Relaxed structures from a DFT study of SiHCl adsorbed on W(110)

They can include metastable forms and reference structures, such as a clean host or a free molecule. Learned potentials proposed many of the starting structures, and made any amorphous part.

A slab (ClHSiW64), relaxed in rev-vdW-DF2 with the first 32 atoms held:
67
Lattice="10.9878 0 0 -3.6626 10.3594 0 0 0 25" pbc="T T F"
W 0 0 6
W 2.747 0 6
W 5.494 0 6
W 8.241 0 6
W -0.916 2.59 6
W 1.831 2.59 6
W 4.578 2.59 6
W 7.325 2.59 6
W -1.831 5.18 6
W 0.916 5.18 6
W 3.663 5.18 6
W 6.41 5.18 6
W -2.747 7.769 6
W 0 7.769 6
W 2.747 7.769 6
W 5.494 7.769 6
W 0.916 1.295 8.243
W 3.663 1.295 8.243
W 6.41 1.295 8.243
W 9.156 1.295 8.243
W 0 3.885 8.243
W 2.747 3.885 8.243
W 5.494 3.885 8.243
W 8.241 3.885 8.243
W -0.916 6.475 8.243
W 1.831 6.475 8.243
W 4.578 6.475 8.243
W 7.325 6.475 8.243
W -1.831 9.064 8.243
W 0.916 9.064 8.243
W 3.663 9.064 8.243
W 6.41 9.064 8.243
W 5.485 0.006 10.496
W 8.228 0.01 10.495
W 10.977 0.002 10.491
W -0.913 2.59 10.487
W 1.841 2.584 10.496
W 4.584 2.594 10.472
W 7.328 2.595 10.497
W -1.824 5.177 10.491
W 0.928 5.171 10.494
W 3.666 5.181 10.498
W 6.423 5.199 10.461
W -2.744 7.773 10.494
W 0.004 7.76 10.49
W 2.747 7.772 10.486
W 5.489 7.776 10.49
W -0.929 10.34 10.464
W 7.32 6.466 12.645
W -1.843 9.048 12.638
W 0.923 9.038 12.649
W 3.629 1.248 12.692
W 0.888 1.294 12.651
W 6.411 1.309 12.717
W 9.145 1.299 12.663
W 0.026 3.879 12.661
W 2.766 3.9 12.706
W 5.526 3.937 12.671
W 8.257 3.877 12.659
W -0.913 6.465 12.656
W 1.841 6.468 12.661
W 4.567 6.49 12.66
W 3.65 9.083 12.663
W 6.399 9.063 12.657
H 3.497 1.271 14.515
Si 4.653 2.568 14.516
Cl 4.689 2.611 16.582

A slab (ClHSiW64), relaxed in rev-vdW-DF2 with the first 32 atoms held:
67
Lattice="10.9878 0 0 -3.6626 10.3594 0 0 0 25" pbc="T T F"
W 0 0 6
W 2.747 0 6
W 5.494 0 6
W 8.241 0 6
W -0.916 2.59 6
W 1.831 2.59 6
W 4.578 2.59 6
W 7.325 2.59 6
W -1.831 5.18 6
W 0.916 5.18 6
W 3.663 5.18 6
W 6.41 5.18 6
W -2.747 7.769 6
W 0 7.769 6
W 2.747 7.769 6
W 5.494 7.769 6
W 0.916 1.295 8.243
W 3.663 1.295 8.243
W 6.41 1.295 8.243
W 9.156 1.295 8.243
W 0 3.885 8.243
W 2.747 3.885 8.243
W 5.494 3.885 8.243
W 8.241 3.885 8.243
W -0.916 6.475 8.243
W 1.831 6.475 8.243
W 4.578 6.475 8.243
W 7.325 6.475 8.243
W -1.831 9.064 8.243
W 0.916 9.064 8.243
W 3.663 9.064 8.243
W 6.41 9.064 8.243
W 0 0.001 10.486
W 5.491 0.007 10.493
W 8.235 0.006 10.5
W -0.9 2.59 10.479
W 1.848 2.579 10.496
W 4.586 2.591 10.499
W 7.34 2.608 10.463
W 0.921 5.173 10.489
W 3.662 5.182 10.487
W 6.405 5.188 10.489
W 9.155 5.178 10.489
W -0.015 7.746 10.453
W 2.744 7.774 10.502
W 5.481 7.78 10.496
W 8.23 7.77 10.489
W -0.917 10.353 10.495
W 0.002 3.87 12.649
W 8.234 3.892 12.637
W -0.915 6.47 12.637
W 0.939 1.286 12.661
W 3.675 1.298 12.736
W 9.195 1.295 12.662
W 6.452 1.367 12.692
W 2.756 3.876 12.661
W 5.485 3.901 12.656
W 1.841 6.457 12.66
W 4.567 6.495 12.661
W 7.322 6.473 12.659
W 0.864 8.989 12.651
W -1.849 9.064 12.655
W 3.627 9.062 12.745
W 6.4 9.054 12.655
H 7.785 0.543 13.784
Si 5.296 0.051 14.472
Cl 5.489 0.056 16.529

A slab (ClHSiW64), relaxed in rev-vdW-DF2 with the first 32 atoms held:
67
Lattice="10.9878 0 0 -3.6626 10.3594 0 0 0 25" pbc="T T F"
W 0 0 6
W 2.747 0 6
W 5.494 0 6
W 8.241 0 6
W -0.916 2.59 6
W 1.831 2.59 6
W 4.578 2.59 6
W 7.325 2.59 6
W -1.831 5.18 6
W 0.916 5.18 6
W 3.663 5.18 6
W 6.41 5.18 6
W -2.747 7.769 6
W 0 7.769 6
W 2.747 7.769 6
W 5.494 7.769 6
W 0.916 1.295 8.243
W 3.663 1.295 8.243
W 6.41 1.295 8.243
W 9.156 1.295 8.243
W 0 3.885 8.243
W 2.747 3.885 8.243
W 5.494 3.885 8.243
W 8.241 3.885 8.243
W -0.916 6.475 8.243
W 1.831 6.475 8.243
W 4.578 6.475 8.243
W 7.325 6.475 8.243
W -1.831 9.064 8.243
W 0.916 9.064 8.243
W 3.663 9.064 8.243
W 6.41 9.064 8.243
W 2.741 0.009 10.485
W 5.494 0 10.489
W 1.812 2.603 10.505
W 4.567 2.592 10.485
W 7.302 2.57 10.453
W 10.059 2.583 10.487
W -1.82 5.172 10.491
W 0.918 5.194 10.487
W 3.666 5.176 10.491
W 6.415 5.176 10.497
W -2.741 7.766 10.497
W 0.011 7.797 10.453
W 2.757 7.768 10.492
W 5.508 7.76 10.499
W -3.658 10.357 10.491
W 4.583 10.351 10.492
W 6.413 1.298 12.636
W 8.183 3.82 12.641
W -0.874 6.551 12.641
W 0.914 9.06 12.636
W 0.915 1.292 12.67
W 3.66 1.297 12.653
W 9.165 1.273 12.651
W 2.749 3.887 12.67
W 5.472 3.887 12.664
W 1.854 6.474 12.651
W 4.604 6.471 12.661
W 7.351 6.457 12.723
W 6.421 9.041 12.661
W -1.841 9.084 12.664
W 3.663 9.064 12.663
W 0.019 3.871 12.787
Si -1.574 4.998 14.462
H -0.019 3.898 14.588
Cl -1.743 5.118 16.516

A slab (ClHSiW64), relaxed in rev-vdW-DF2 with the first 32 atoms held:
67
Lattice="10.9878 0 0 -3.6626 10.3594 0 0 0 25" pbc="T T F"
W 0 0 6
W 2.747 0 6
W 5.494 0 6
W 8.241 0 6
W -0.916 2.59 6
W 1.831 2.59 6
W 4.578 2.59 6
W 7.325 2.59 6
W -1.831 5.18 6
W 0.916 5.18 6
W 3.663 5.18 6
W 6.41 5.18 6
W -2.747 7.769 6
W 0 7.769 6
W 2.747 7.769 6
W 5.494 7.769 6
W 0.916 1.295 8.243
W 3.663 1.295 8.243
W 6.41 1.295 8.243
W 9.156 1.295 8.243
W 0 3.885 8.243
W 2.747 3.885 8.243
W 5.494 3.885 8.243
W 8.241 3.885 8.243
W -0.916 6.475 8.243
W 1.831 6.475 8.243
W 4.578 6.475 8.243
W 7.325 6.475 8.243
W -1.831 9.064 8.243
W 0.916 9.064 8.243
W 3.663 9.064 8.243
W 6.41 9.064 8.243
W 5.482 0.009 10.498
W 8.236 0 10.487
W 10.982 0 10.491
W 1.837 2.578 10.495
W 4.567 2.595 10.493
W 7.323 2.591 10.491
W 10.071 2.59 10.484
W -1.825 5.178 10.488
W 0.922 5.175 10.489
W 3.675 5.181 10.491
W 6.427 5.191 10.469
W -2.745 7.772 10.496
W 0.003 7.766 10.486
W 2.744 7.77 10.486
W 5.489 7.771 10.495
W -0.917 10.352 10.486
W 0.885 1.282 12.639
W 4.576 6.49 12.65
W 7.325 6.473 12.649
W -1.843 9.047 12.643
W 0.919 9.035 12.646
W 3.647 1.258 12.739
W 6.432 1.295 12.654
W 9.147 1.293 12.658
W -0.019 3.883 12.665
W 2.681 3.902 12.704
W 5.545 3.904 12.671
W 8.267 3.884 12.657
W -0.914 6.466 12.658
W 1.827 6.476 12.659
W 3.656 9.071 12.658
W 6.402 9.059 12.663
H 2.694 3.818 14.624
Si 4.259 3.256 14.651
Cl 3.662 1.188 15.283
